Relaxed surfaces of Mg3MoO6 (R3)

Miller indices refer to the conventional cell with roughly a = 5.2 Å, c = 14.0 Å. A slab's termination, or an adsorbate's site, needn't be the most stable one. Unless it was free, the lattice is the bulk crystal's, which may come from another functional.

A (0001) slab (6 Mg, 2 Mo and 12 O atoms), relaxed in r2SCAN with the first 11 atoms held:
20
Lattice="5.1254 0 0 -2.5627 4.4387 0 0 0 23.1635" pbc="T T F"
Mg 0 0 6.573
O 1.837 0.131 6.942
O 4.094 1.526 6.942
O 1.757 2.782 6.942
Mg 0 2.959 7.823
Mo 2.563 1.48 8.097
O 0.94 1.63 9.132
O -1.62 2.81 9.132
O 0.681 4.437 9.132
Mg 0 0 10.023
Mg 0 2.959 10.64
O -0.659 1.414 11.692
O 1.667 3.161 11.692
O -1.009 4.302 11.692
Mg 2.563 1.48 12.406
Mo 0 0 13.083
Mg 0 2.959 13.173
O 3.498 0.116 13.818
O 0.914 1.351 13.818
O 3.275 2.971 13.818

A (0001) slab with F added as an adsorbate (1 F, 6 Mg, 2 Mo and 12 O atoms, net moment 1 μB), relaxed in r2SCAN with the first 11 atoms held:
21
Lattice="5.1254 0 0 -2.5627 4.4387 0 0 0 23.1635" pbc="T T F"
O 3.506 0.14 6.968
O 0.931 1.333 6.968
O 3.251 2.966 6.968
Mg 0 2.959 7.328
Mo 0 0 7.76
Mg 2.563 1.48 8.411
O -0.72 1.309 9.147
O 1.789 3.16 9.147
O -1.069 4.408 9.147
Mg 0 2.959 10.023
Mg 0 0 10.64
O 3.234 0.084 11.354
O 0.982 1.579 11.386
O 3.41 2.836 11.558
Mo 2.528 1.437 12.349
O -1.059 4.272 13.261
O 3.879 1.072 13.754
O 1.616 2.439 13.813
Mg -0.258 2.695 14.111
Mg 2.455 4.073 14.385
F -1.284 3.468 15.576

A (0001) slab with F added as an adsorbate (1 F, 6 Mg, 2 Mo and 12 O atoms, net moment 1 μB), relaxed in r2SCAN with the first 11 atoms held:
21
Lattice="5.1254 0 0 -2.5627 4.4387 0 0 0 23.1635" pbc="T T F"
O 3.506 0.14 6.968
O 0.931 1.333 6.968
O 3.251 2.966 6.968
Mg 0 2.959 7.328
Mo 0 0 7.76
Mg 2.563 1.48 8.411
O -0.72 1.309 9.147
O 1.789 3.16 9.147
O -1.069 4.408 9.147
Mg 0 2.959 10.023
Mg 0 0 10.64
O 0.964 1.562 11.507
O 3.479 2.785 11.503
O 0.663 4.404 11.493
Mo 2.453 1.221 12.735
Mg 0.003 2.741 12.832
O -0.929 4.317 13.626
O 4.046 1.289 13.651
O 1.785 2.676 13.705
Mg 2.462 4.277 14.685
F 0.512 0.583 16.186

A (0001) slab with F added as an adsorbate (1 F, 6 Mg, 2 Mo and 12 O atoms, net moment 1 μB), relaxed in r2SCAN with the first 11 atoms held:
21
Lattice="5.1254 0 0 -2.5627 4.4387 0 0 0 23.1635" pbc="T T F"
Mg 0 0 6.573
O 1.837 0.131 6.942
O 4.094 1.526 6.942
O 1.757 2.782 6.942
Mg 0 2.959 7.823
Mo 2.563 1.48 8.097
O 0.94 1.63 9.132
O -1.62 2.81 9.132
O 0.681 4.437 9.132
Mg 0 0 10.023
Mg 0 2.959 10.64
O 4.301 1.332 11.529
O 1.791 3.113 11.534
O -1.124 4.354 11.542
Mg 2.461 1.358 12.44
Mo 2.486 4.234 12.892
O 0.617 1.443 13.426
O 0.864 4.437 13.702
O 3.275 2.996 13.888
Mg -0.003 2.89 14.689
F 0.898 2.088 16.006

A (0001) slab (6 Mg, 2 Mo and 12 O atoms), relaxed in HSE06+D4 with the first 11 atoms held:
20
Lattice="5.1254 0 0 -2.5627 4.4387 0 0 0 23.1635" pbc="T T F"
O 3.506 0.14 6.968
O 0.931 1.333 6.968
O 3.251 2.966 6.968
Mg 0 2.959 7.328
Mo 0 0 7.76
Mg 2.563 1.48 8.411
O -0.72 1.309 9.147
O 1.789 3.16 9.147
O -1.069 4.408 9.147
Mg 0 2.959 10.023
Mg 0 0 10.64
O 3.265 0.028 11.519
O 0.955 1.597 11.519
O 3.469 2.814 11.519
Mo 2.563 1.48 12.546
Mg 0 2.959 12.813
O 1.842 0.136 13.681
O 4.087 1.527 13.681
O 1.759 2.776 13.681
Mg 0 0 14.016

A (01-11) slab (24 Mg, 8 Mo and 48 O atoms), relaxed in r2SCAN with the first 30 atoms held:
80
Lattice="5.1254 0 0 -2.5627 14.4966 0 0 0 25.6273" pbc="T T F"
O 3.244 0.49 10.758
O 0.942 5.277 10.898
Mg 0 1.339 11.029
Mg 2.563 6.758 11.218
O -0.774 7.654 11.295
O 1.494 2.751 11.516
O 1.842 12.373 11.648
Mg 0 13.127 11.712
Mo 0 4.013 11.889
O 3.502 4.916 12.021
O 0.681 9.701 12.166
O -1.62 14.488 12.307
Mg 2.563 10.55 12.438
Mg 2.563 1.473 12.626
O 4.352 2.369 12.703
O -1.069 11.963 12.924
O 1.842 7.088 13.057
Mg 0 7.842 13.121
Mo 2.563 13.224 13.298
O 0.94 14.127 13.43
O 0.681 4.416 13.575
O -1.62 9.203 13.715
Mg 2.563 5.265 13.846
Mg 0 10.684 14.035
O 1.789 11.581 14.112
O -1.069 6.677 14.333
O 1.842 1.802 14.466
Mg 0 2.557 14.529
Mo 2.563 7.939 14.706
O 0.94 8.842 14.838
O 2.244 6.033 6.595
O 4.252 4.016 7.096
O -0.746 13.822 7.44
Mo 2.896 4.945 7.722
Mg 2.579 14.312 7.755
O 3.732 1.219 8.076
O -1.885 11.021 8.126
Mg -0.207 11.889 8.253
Mg -0.043 2.741 8.444
O 1.681 3.815 8.446
O 1.376 13.185 8.673
O -0.725 8.456 8.929
Mg 2.614 9.345 8.855
Mo 2.573 0.093 9.014
O 0.978 1.116 9.16
O 3.435 5.726 9.283
O 0.913 10.585 9.497
Mg 0.011 6.74 9.721
Mg 2.537 11.962 9.745
O -0.85 13.056 9.915
O 1.557 7.992 9.984
O 4.378 3.186 10.228
Mg 2.55 3.919 10.389
Mo -0.054 9.349 10.432
O -1.631 10.218 10.707
O -1.905 13.662 14.999
O 3.468 3.929 15.151
Mg -0.042 5.295 15.317
Mg -0.012 14.475 15.262
O 1.678 6.38 15.61
O -0.909 11.077 15.78
O 4.032 1.43 15.882
Mg 2.369 11.952 15.95
O 0.9 3.652 16.232
Mo 2.505 2.589 16.266
O 3.42 8.332 16.341
O 0.917 13.219 16.594
Mg 5.103 0.009 16.802
Mg 0.211 7.691 16.794
O 1.611 1.156 16.95
O -0.617 5.902 17.217
Mg 2.694 6.519 17.313
O 1.462 10.843 17.308
Mo -0.25 11.665 17.323
O -1.516 12.933 17.609
Mg -0.309 4.102 17.667
O 3.143 3.244 17.848
Mg 2.569 9.405 17.976
O 1.567 7.801 18.173
O -0.899 10.45 18.464

A (11-20) slab (12 Mg, 4 Mo and 24 O atoms), relaxed in r2SCAN with the first 17 atoms held:
40
Lattice="5.4697 0 0 0.6669 7.4661 0 0 0 24.2792" pbc="T T F"
O 0.947 5.648 10.148
O 2.347 3.471 10.201
Mg 2.502 1.609 10.921
Mg 0.382 3.765 10.921
Mo 2.745 5.284 10.921
Mg 6.128 7.46 10.921
O 2.7 7.017 11.602
O 0.515 1.911 11.861
O 4.221 4.652 11.864
O 1.622 4.598 12.415
O 3.348 1.915 12.711
O 5.415 7.205 12.764
Mg 2.784 0.031 13.484
Mo 5.146 1.551 13.484
Mg 3.059 3.727 13.484
Mg 5.57 5.343 13.484
O 5.102 3.284 14.165
O 3.68 2.201 7.185
O 1.965 5.188 7.424
O 4.931 7.172 7.658
Mg 2.922 6.804 7.828
Mo 4.782 1.404 8.322
Mg 2.981 3.785 8.287
Mg 5.73 5.318 8.32
O 1.086 0.876 8.506
O 5.118 3.286 8.936
O 3.653 5.62 9.386
O 4.057 0.987 9.942
O 1.154 0.859 14.345
O 3.658 5.663 14.324
O 4.024 0.89 15.009
O 2.297 3.553 15.332
O 0.901 5.6 15.737
Mo 2.869 5.35 15.941
Mg 2.374 1.643 16.007
Mg 5.727 3.628 16.14
Mg 0.085 0.179 16.169
O 2.816 7.015 16.609
O 0.636 1.897 16.851
O 4.014 4.567 17.005

A (11-23) slab (15 Mg, 5 Mo and 30 O atoms), relaxed in r2SCAN with the first 20 atoms held:
50
Lattice="5.4697 0 0 2.4014 8.5465 0 0 0 25.9349" pbc="T T F"
Mo 2.745 2.303 10.896
O 0.947 2.84 11.561
Mg 5.852 7.577 11.767
O 2.347 8.353 11.818
O 3.583 3.605 11.929
O 7.091 5.869 11.865
Mg 5.57 4.582 12.068
O 2.7 0.933 12.157
O 4.221 6.342 12.155
Mg 0.658 1.352 12.853
Mo 2.745 6.913 13.134
O 6.416 7.45 13.799
Mg 3.451 3.641 14.006
O 4.69 1.933 14.104
O 5.415 4.417 14.057
O 3.583 8.216 14.167
Mg 3.169 0.646 14.306
O 1.82 2.406 14.393
O 2.7 5.544 14.396
Mg 6.128 5.963 15.092
O 4.3 5.005 7.281
Mg 2.663 7.521 7.296
O 4.628 7.698 7.344
O 6.753 6.012 7.38
O 4.965 0.54 7.909
Mg 2.611 4.85 8.092
Mo 5.176 6.206 8.347
Mg 3.144 0.537 8.458
O 3.19 6.587 9.143
O 1.672 1.298 9.587
Mg 5.831 2.958 9.597
O 2.309 3.763 9.58
O 5.85 7.446 9.699
O 5.114 4.856 9.793
Mg 2.5 8.49 9.766
O 4.257 1.789 10.05
Mg 3.162 5.307 10.667
Mo 5.879 3.017 15.394
Mg 3.47 8.297 16.144
O 4.031 3.533 16.177
O 2.9 0.449 16.34
O 1.286 4.298 16.316
Mg 3.192 5.286 16.428
O 4.714 6.591 16.43
O 5.779 1.594 16.562
O 2.05 6.964 16.813
Mg 3.895 1.867 17.193
Mo 5.978 7.527 17.674
O 3.996 0.458 18.575
O 5.496 6.529 18.951

A (20-25) slab (18 Mg, 6 Mo and 36 O atoms), relaxed in r2SCAN with the first 24 atoms held:
60
Lattice="5.1254 0 0 -2.5627 11.8056 0 0 0 25.6769" pbc="T T F"
O -1.62 10.261 10.749
O 3.244 4.729 11.211
Mg 2.563 6.83 11.418
O 4.057 2.094 11.469
Mg 0 9.016 11.559
O 0.94 11 11.668
O 1.842 8.548 12.154
Mo 2.563 10.393 12.35
Mg 2.563 0.911 12.38
O 1.789 2.876 12.441
O 0.942 5.749 12.479
O 0.681 0.217 12.94
Mg 0 2.318 13.147
O -1.069 9.387 13.198
Mg 2.563 4.504 13.288
O 3.502 6.488 13.398
O -0.72 4.036 13.884
Mo 0 5.881 14.08
Mg 2.563 8.204 14.11
O 3.505 1.237 14.208
O 1.789 10.169 14.17
O 0.681 7.511 14.67
O 1.494 4.875 14.928
Mg 0 9.612 14.877
O 0.982 7.646 7.369
Mg 2.517 6.722 8.148
O -1.63 8.53 8.247
O -0.871 6.031 8.557
Mo -0.065 7.714 8.8
O 4.48 0.017 8.951
Mg 2.43 9.993 8.999
O 3.547 2.945 9.055
O 0.614 9.369 9.538
O 1.437 6.653 9.744
Mg -0.032 1.68 9.764
Mg 0.21 11.434 9.753
O 0.956 3.689 9.928
O 1.834 1.221 10.392
Mg -0.095 5.381 10.364
Mo 2.575 3.113 10.489
O -0.79 7.398 10.755
Mg -2.512 11.784 14.838
O 0.98 1.95 15.337
Mg -0.007 3.684 15.684
O -0.814 11.265 15.784
Mo 2.672 1.452 15.903
O -1.488 8.442 15.922
O -0.614 5.593 16.082
O 3.309 3.08 16.406
Mg 2.686 5.184 16.428
O 4.12 0.231 16.529
Mg 0.199 7.245 16.805
O 1.058 9.093 17.214
O 1.96 6.723 17.394
Mo 2.864 8.432 17.541
Mg 0.222 10.812 17.463
Mg 0.517 0.117 17.555
O 2.148 1.035 17.744
O -1.771 10.135 18.207
O -1.04 7.605 18.479

A (2-1-19) slab (24 Mg, 8 Mo and 48 O atoms), relaxed in r2SCAN with the first 30 atoms held:
80
Lattice="8.8775 0 0 -1.4796 8.9593 0 0 0 24.9724" pbc="T T F"
Mg 7.398 0.157 10.84
Mg 7.398 6.088 10.91
O 4.408 7.821 10.924
O -1.278 8.074 11.076
O 1.309 8.12 11.103
O 4.437 3.699 11.237
O 1.63 3.921 11.37
O 7.249 3.924 11.372
Mg 4.439 5.772 11.439
Mo 5.918 2.653 11.66
O 1.449 1.061 12.24
Mg 2.959 2.356 12.156
Mg 2.959 8.288 12.226
O 4.64 1.314 12.392
O 7.228 1.359 12.419
O -0.002 5.899 12.553
O 2.81 6.123 12.687
O 6.069 6.121 12.686
Mg 0 7.971 12.755
Mo 1.48 4.852 12.976
Mg 0 1.527 13.541
Mg 7.398 4.556 13.472
O 5.888 3.26 13.556
O 0.201 3.513 13.708
O 2.789 3.559 13.735
O 4.437 8.098 13.869
O 1.63 8.32 14.002
O 7.249 8.322 14.003
Mg 5.918 1.211 14.071
Mo 5.918 7.051 14.292
O 0.684 4.783 6.144
O 7.289 5.825 7.213
Mo -0.226 4.608 7.549
O 4.509 6.377 7.465
O 7.414 3.23 7.647
Mg 5.642 4.708 7.954
O 4.359 3.326 8.266
Mg 7.498 1.523 8.506
Mg 7.316 7.237 8.544
O 1.057 3.781 8.622
O 3.015 8.514 8.587
O 5.811 8.552 8.671
O 0.051 8.483 8.803
Mg 4.394 1.544 8.913
Mo 4.302 7.286 8.94
O -0.193 5.8 9.334
Mg 2.909 3.928 9.396
Mg 1.401 6.988 9.513
O 5.846 6.016 9.641
O 3.086 5.94 9.676
O -0.019 1.545 9.944
O 6.111 1.756 10.002
O 2.778 1.77 10.051
Mg 0.063 3.529 10.338
Mo 1.513 0.471 10.372
Mg 2.89 6.809 14.669
Mg 4.392 3.666 14.757
O 1.446 5.449 14.843
O 4.58 5.721 14.886
O 7.189 5.806 14.989
O 1.514 1.302 15.274
O 7.52 1.582 15.33
O 4.595 1.376 15.47
Mg 1.712 3.43 15.615
Mo 2.872 0.098 15.912
Mg -0.07 5.835 16.04
Mg 8.864 0.016 16.157
O 5.795 7.696 16.243
O 0.087 7.799 16.393
O 2.759 7.757 16.368
O 3.491 3.91 16.548
O -0.08 3.897 16.649
Mg 4.938 5.346 16.743
Mg 4.281 8.888 16.662
Mo 7.556 2.509 16.933
O 6.178 3.856 17.098
Mg 4.492 2.417 17.271
O 3.096 0.969 17.437
O -0.162 1.459 17.724
O 6.16 1.467 17.774

A (11-20) slab with CO added as an adsorbate (1 C, 18 Mg, 6 Mo and 37 O atoms), relaxed in r2SCAN with the first 20 atoms held:
62
Lattice="-4.8028 7.4661 0 -6.1366 -7.4661 0 0 0 21.7165" pbc="T T F"
O -10.106 0.759 5.905
O -4.635 0.758 5.906
O -7.919 -1.822 6.088
O -2.449 -1.823 6.088
O -6.426 -4.204 6.33
O -5.763 3.259 6.328
Mg -8.488 -3.527 6.793
Mg -3.017 -3.528 6.794
Mg -8.356 -0.12 6.816
Mg -2.885 -0.121 6.815
Mo -6.419 -5.879 6.964
Mg -6.194 -2.085 6.976
Mo -5.751 1.586 6.964
Mg -5.526 5.383 6.977
O -7.707 1.848 7.175
O -2.238 1.85 7.173
O -6.296 -0.183 7.691
O -0.826 -0.182 7.691
O -4.537 -2.851 7.964
O -3.871 4.615 7.963
O -5.566 -5.553 8.561
O -7.42 -2.92 8.615
O -4.901 1.914 8.563
O -6.754 4.548 8.629
O -8.947 -0.392 8.863
O -3.473 -0.395 8.87
Mg -8.336 1.668 9.167
Mg -2.87 1.667 9.165
Mg -5.459 -0.069 9.409
Mg -4.796 7.397 9.407
Mo -8.883 -2.227 9.526
Mo -3.412 -2.226 9.548
Mg -5.791 -3.722 9.583
Mg -5.128 3.741 9.601
O -3.831 -4.07 10.203
O -3.16 3.404 10.195
O -5.234 -1.803 10.266
O -1.338 1.101 10.345
O -4.563 5.666 10.27
O -6.804 1.097 10.357
O -8.067 -1.823 11.065
O -2.604 -1.83 11.091
O -6.246 -4.196 11.516
O -5.541 3.258 11.543
Mg -6.225 -2.089 12.03
Mg -5.547 5.385 12.041
Mo -7.002 -5.994 12.083
Mo -6.326 1.459 12.096
Mg -4.298 -4.142 12.245
Mg -3.594 3.402 12.243
O -4.59 0.944 12.411
O -10.034 1.015 12.397
Mg -8.977 -0.73 12.653
O -6.99 -0.189 12.712
O -1.472 -0.187 12.687
Mg -3.488 -0.763 12.764
O -4.57 -2.352 12.996
O -7.483 2.391 13.041
O -2.036 2.383 13.029
O -3.879 5.175 12.995
C -3.746 -1.004 15.076
O -4.105 -1.409 16.063

A (11-20) slab with CO added as an adsorbate (1 C, 18 Mg, 6 Mo and 37 O atoms), relaxed in r2SCAN with the first 20 atoms held:
62
Lattice="-4.8028 7.4661 0 -6.1366 -7.4661 0 0 0 21.7165" pbc="T T F"
O -7.2 2.206 5.905
O -1.729 2.206 5.905
O -4.175 -2.33 6.215
O -3.509 5.136 6.215
O -6.679 -0.334 6.371
O -1.209 -0.334 6.371
Mg -8.687 -0.709 6.593
Mg -3.217 -0.708 6.594
Mo -6.822 -6.116 7.043
Mo -6.156 1.35 7.042
Mg -3.127 -3.711 7.078
Mg -5.877 -2.187 7.112
Mg -2.461 3.754 7.078
Mg -5.21 5.28 7.112
O -9.846 0.869 7.2
O -4.377 0.869 7.199
O -6.521 -4.234 7.76
O -5.854 3.232 7.76
O -7.956 -1.852 8.166
O -2.486 -1.853 8.166
O -6.845 0.943 8.711
O -1.375 0.944 8.712
O -5.147 -1.85 8.934
O -4.482 5.616 8.935
O -3.757 -4.051 8.974
O -3.094 3.415 8.972
Mg -5.722 -3.741 9.519
Mg -5.058 3.72 9.52
Mo -8.799 -2.225 9.731
Mo -3.321 -2.23 9.74
Mg -5.434 -0.101 9.71
Mg -4.773 7.367 9.713
Mg -8.273 1.656 9.911
Mg -2.807 1.654 9.915
O -8.889 -0.424 10.326
O -3.411 -0.424 10.327
O -5.495 -5.578 10.478
O -4.828 1.888 10.475
O -7.324 -2.957 10.576
O -6.649 4.515 10.579
O -4.447 -2.866 11.262
O -3.781 4.599 11.263
O -6.209 -0.215 11.533
O -0.735 -0.206 11.546
O -7.576 1.834 11.865
O -2.115 1.845 11.882
Mo -6.256 -5.887 12.105
Mo -5.598 1.586 12.102
Mg -6.105 -2.147 12.171
Mg -5.449 5.301 12.182
Mg -8.215 -0.17 12.316
Mg -2.754 -0.158 12.324
Mg -8.387 -3.583 12.398
Mg -2.961 -3.593 12.474
O -6.374 -4.272 12.862
O -5.703 3.196 12.866
O -7.809 -1.872 13.073
O -2.342 -1.856 13.078
O -4.445 0.792 13.148
O -9.888 0.812 13.155
C -3.959 -4.088 14.551
O -4.349 -4.166 15.6

A (11-20) slab with CO added as an adsorbate (1 C, 18 Mg, 6 Mo and 37 O atoms), relaxed in r2SCAN with the first 20 atoms held:
62
Lattice="-4.8028 7.4661 0 -6.1366 -7.4661 0 0 0 21.7165" pbc="T T F"
O -10.106 0.759 5.905
O -4.635 0.758 5.906
O -7.919 -1.822 6.088
O -2.449 -1.823 6.088
O -6.426 -4.204 6.33
O -5.763 3.259 6.328
Mg -8.488 -3.527 6.793
Mg -3.017 -3.528 6.794
Mg -8.356 -0.12 6.816
Mg -2.885 -0.121 6.815
Mo -6.419 -5.879 6.964
Mg -6.194 -2.085 6.976
Mo -5.751 1.586 6.964
Mg -5.526 5.383 6.977
O -7.707 1.848 7.175
O -2.238 1.85 7.173
O -6.296 -0.183 7.691
O -0.826 -0.182 7.691
O -4.537 -2.851 7.964
O -3.871 4.615 7.963
O -5.572 -5.549 8.568
O -7.419 -2.919 8.614
O -4.901 1.916 8.563
O -6.752 4.541 8.622
O -8.947 -0.392 8.862
O -3.478 -0.4 8.866
Mg -8.346 1.671 9.17
Mg -2.881 1.662 9.157
Mg -5.456 -0.068 9.404
Mg -4.795 7.401 9.411
Mo -8.884 -2.227 9.522
Mo -3.414 -2.244 9.542
Mg -5.801 -3.719 9.602
Mg -5.127 3.743 9.598
O -3.838 -4.058 10.22
O -3.16 3.4 10.193
O -5.234 -1.795 10.27
O -6.806 1.109 10.347
O -1.358 1.097 10.347
O -4.56 5.667 10.269
O -8.06 -1.829 11.061
O -2.586 -1.816 11.07
O -6.243 -4.195 11.537
O -5.544 3.265 11.537
Mg -6.217 -2.061 12.025
Mg -5.546 5.387 12.044
Mo -7.006 -6.001 12.074
Mo -6.327 1.471 12.084
Mg -3.594 3.392 12.24
Mg -4.334 -4.136 12.339
O -10.046 0.955 12.314
O -4.581 0.96 12.386
Mg -8.969 -0.749 12.631
Mg -3.492 -0.741 12.645
O -6.985 -0.179 12.698
O -1.501 -0.18 12.714
O -4.556 -2.288 12.999
O -7.473 2.399 13.04
O -2.029 2.386 13.03
O -3.877 5.165 12.992
C -5.144 -4.188 14.667
O -5.341 -3.815 15.712

A (11-20) slab with CO added as an adsorbate (1 C, 18 Mg, 6 Mo and 37 O atoms), relaxed in r2SCAN with the first 20 atoms held:
62
Lattice="-4.8028 7.4661 0 -6.1366 -7.4661 0 0 0 21.7165" pbc="T T F"
O -7.2 2.206 5.905
O -1.729 2.206 5.905
O -4.175 -2.33 6.215
O -3.509 5.136 6.215
O -6.679 -0.334 6.371
O -1.209 -0.334 6.371
Mg -8.687 -0.709 6.593
Mg -3.217 -0.708 6.594
Mo -6.822 -6.116 7.043
Mo -6.156 1.35 7.042
Mg -3.127 -3.711 7.078
Mg -5.877 -2.187 7.112
Mg -2.461 3.754 7.078
Mg -5.21 5.28 7.112
O -9.846 0.869 7.2
O -4.377 0.869 7.199
O -6.521 -4.234 7.76
O -5.854 3.232 7.76
O -7.956 -1.852 8.166
O -2.486 -1.853 8.166
O -6.845 0.942 8.714
O -1.377 0.942 8.712
O -5.153 -1.845 8.931
O -4.485 5.617 8.934
O -3.764 -4.05 8.967
O -3.097 3.415 8.971
Mg -5.732 -3.736 9.534
Mg -5.061 3.727 9.523
Mo -8.796 -2.225 9.733
Mo -3.338 -2.226 9.727
Mg -5.458 -0.11 9.732
Mg -4.781 7.36 9.718
Mg -8.284 1.652 9.906
Mg -2.814 1.654 9.902
O -8.889 -0.42 10.326
O -3.428 -0.422 10.327
O -5.502 -5.58 10.479
O -4.836 1.889 10.484
O -7.333 -2.949 10.584
O -6.661 4.519 10.581
O -4.457 -2.88 11.243
O -3.788 4.6 11.262
O -6.208 -0.208 11.573
O -0.75 -0.218 11.551
O -7.585 1.845 11.87
O -2.114 1.845 11.864
Mo -6.26 -5.889 12.108
Mo -5.593 1.587 12.112
Mg -5.442 5.307 12.196
Mg -6.047 -2.142 12.312
Mg -8.216 -0.178 12.315
Mg -2.747 -0.158 12.304
Mg -8.38 -3.579 12.382
Mg -7.726 3.877 12.371
O -6.376 -4.285 12.876
O -5.718 3.204 12.864
O -7.828 -1.876 13.087
O -2.372 -1.871 13.078
O -9.897 0.788 13.142
O -4.417 0.818 13.158
C -4.923 -1.829 14.364
O -4.65 -1.66 15.441

A (11-20) slab with CO added as an adsorbate (1 C, 18 Mg, 6 Mo and 37 O atoms), relaxed in r2SCAN with the first 20 atoms held:
62
Lattice="-4.8028 7.4661 0 -6.1366 -7.4661 0 0 0 21.7165" pbc="T T F"
O -10.106 0.759 5.905
O -4.635 0.758 5.906
O -7.919 -1.822 6.088
O -2.449 -1.823 6.088
O -6.426 -4.204 6.33
O -5.763 3.259 6.328
Mg -8.488 -3.527 6.793
Mg -3.017 -3.528 6.794
Mg -8.356 -0.12 6.816
Mg -2.885 -0.121 6.815
Mo -6.419 -5.879 6.964
Mg -6.194 -2.085 6.976
Mo -5.751 1.586 6.964
Mg -5.526 5.383 6.977
O -7.707 1.848 7.175
O -2.238 1.85 7.173
O -6.296 -0.183 7.691
O -0.826 -0.182 7.691
O -4.537 -2.851 7.964
O -3.871 4.615 7.963
O -5.595 -5.529 8.581
O -7.426 -2.938 8.613
O -4.914 1.903 8.575
O -6.744 4.585 8.622
O -8.942 -0.421 8.826
O -3.492 -0.396 8.833
Mg -2.903 1.713 9.11
Mg -8.426 1.629 9.255
Mg -5.487 -0.052 9.408
Mg -5.744 -3.63 9.503
Mo -8.898 -2.21 9.531
Mo -3.377 -2.169 9.522
Mg -10.904 -0.029 9.513
Mg -5.108 3.731 9.547
O -3.815 -4.004 10.186
O -3.166 3.376 10.184
O -4.564 5.611 10.241
O -5.22 -1.769 10.281
O -1.527 1.016 10.331
O -6.848 1.068 10.365
O -8.023 -1.833 11.044
O -2.599 -1.763 11.106
O -10.062 0.694 11.388
O -5.644 3.242 11.456
O -6.085 -4.103 11.611
Mo -6.848 -5.774 11.819
Mg -5.554 5.2 12.029
Mg -6.226 -1.901 12.066
Mo -6.424 1.481 12.098
Mg -4.068 -3.735 12.189
Mg -3.661 3.21 12.184
O -4.663 1.044 12.448
Mg -9.093 -0.775 12.619
O -7.08 -0.131 12.74
Mg -3.472 -0.589 12.761
O -2.116 2.116 12.823
O -3.847 4.998 12.878
O -4.575 -2.1 13.03
O -7.587 2.462 12.996
O -1.479 -0.61 13.25
C -0.5 0.241 13.399
O -10.451 0.106 14.106

A (11-20) slab with CO added as an adsorbate (1 C, 18 Mg, 6 Mo and 37 O atoms), relaxed in r2SCAN with the first 20 atoms held:
62
Lattice="-4.8028 7.4661 0 -6.1366 -7.4661 0 0 0 21.7165" pbc="T T F"
O -10.106 0.759 5.905
O -4.635 0.758 5.906
O -7.919 -1.822 6.088
O -2.449 -1.823 6.088
O -6.426 -4.204 6.33
O -5.763 3.259 6.328
Mg -8.488 -3.527 6.793
Mg -3.017 -3.528 6.794
Mg -8.356 -0.12 6.816
Mg -2.885 -0.121 6.815
Mo -6.419 -5.879 6.964
Mg -6.194 -2.085 6.976
Mo -5.751 1.586 6.964
Mg -5.526 5.383 6.977
O -7.707 1.848 7.175
O -2.238 1.85 7.173
O -6.296 -0.183 7.691
O -0.826 -0.182 7.691
O -4.537 -2.851 7.964
O -3.871 4.615 7.963
O -5.569 -5.553 8.562
O -7.42 -2.919 8.615
O -4.902 1.914 8.564
O -6.755 4.548 8.628
O -8.946 -0.393 8.863
O -3.473 -0.396 8.87
Mg -8.338 1.668 9.164
Mg -2.87 1.665 9.165
Mg -5.46 -0.07 9.409
Mg -4.796 7.397 9.406
Mo -8.883 -2.228 9.525
Mo -3.413 -2.226 9.546
Mg -5.792 -3.722 9.585
Mg -5.129 3.74 9.6
O -3.833 -4.072 10.204
O -3.161 3.4 10.196
O -5.233 -1.803 10.268
O -1.339 1.097 10.348
O -4.564 5.666 10.269
O -6.807 1.096 10.355
O -8.067 -1.826 11.066
O -2.605 -1.83 11.089
O -6.245 -4.2 11.518
O -5.547 3.26 11.541
Mg -6.225 -2.087 12.032
Mg -5.549 5.383 12.038
Mo -7.003 -5.998 12.084
Mo -6.332 1.459 12.094
Mg -4.299 -4.139 12.244
Mg -3.6 3.395 12.24
O -4.594 0.949 12.404
O -10.036 1.008 12.399
Mg -8.977 -0.737 12.654
O -6.99 -0.19 12.713
O -1.478 -0.186 12.694
Mg -3.497 -0.756 12.759
O -4.568 -2.35 12.998
O -7.487 2.39 13.04
O -2.037 2.384 13.026
O -3.882 5.168 12.993
C -3.791 -0.947 15.067
O -4.145 -1.322 16.067

A (11-20) slab (18 Mg, 6 Mo and 36 O atoms), relaxed in r2SCAN with the first 20 atoms held:
60
Lattice="-4.8028 7.4661 0 -6.1366 -7.4661 0 0 0 21.7165" pbc="T T F"
O -10.106 0.759 5.905
O -4.635 0.758 5.906
O -7.919 -1.822 6.088
O -2.449 -1.823 6.088
O -6.426 -4.204 6.33
O -5.763 3.259 6.328
Mg -8.488 -3.527 6.793
Mg -3.017 -3.528 6.794
Mg -8.356 -0.12 6.816
Mg -2.885 -0.121 6.815
Mo -6.419 -5.879 6.964
Mg -6.194 -2.085 6.976
Mo -5.751 1.586 6.964
Mg -5.526 5.383 6.977
O -7.707 1.848 7.175
O -2.238 1.85 7.173
O -6.296 -0.183 7.691
O -0.826 -0.182 7.691
O -4.537 -2.851 7.964
O -3.871 4.615 7.963
O -5.571 -5.551 8.565
O -7.421 -2.922 8.62
O -4.904 1.915 8.564
O -6.752 4.546 8.62
O -8.946 -0.395 8.867
O -3.476 -0.393 8.866
Mg -8.341 1.668 9.165
Mg -2.872 1.668 9.163
Mg -5.465 -0.07 9.409
Mg -4.797 7.398 9.41
Mo -8.886 -2.229 9.53
Mo -3.414 -2.227 9.529
Mg -5.798 -3.725 9.602
Mg -5.131 3.742 9.602
O -3.832 -4.067 10.199
O -3.167 3.398 10.2
O -5.231 -1.801 10.272
O -4.564 5.666 10.273
O -6.809 1.097 10.355
O -1.342 1.098 10.354
O -8.063 -1.834 11.07
O -2.594 -1.833 11.07
O -6.222 -4.209 11.543
O -5.56 3.261 11.541
Mg -6.221 -2.079 12.048
Mg -5.554 5.387 12.05
Mo -7.007 -6.004 12.093
Mo -6.339 1.463 12.094
Mg -4.272 -4.08 12.246
Mg -3.613 3.379 12.25
O -10.064 0.954 12.402
O -4.592 0.964 12.41
Mg -8.978 -0.756 12.662
Mg -3.507 -0.751 12.666
O -6.992 -0.185 12.709
O -1.524 -0.186 12.712
O -4.555 -2.307 12.997
O -7.503 2.39 13.032
O -2.035 2.389 13.031
O -3.887 5.155 12.996
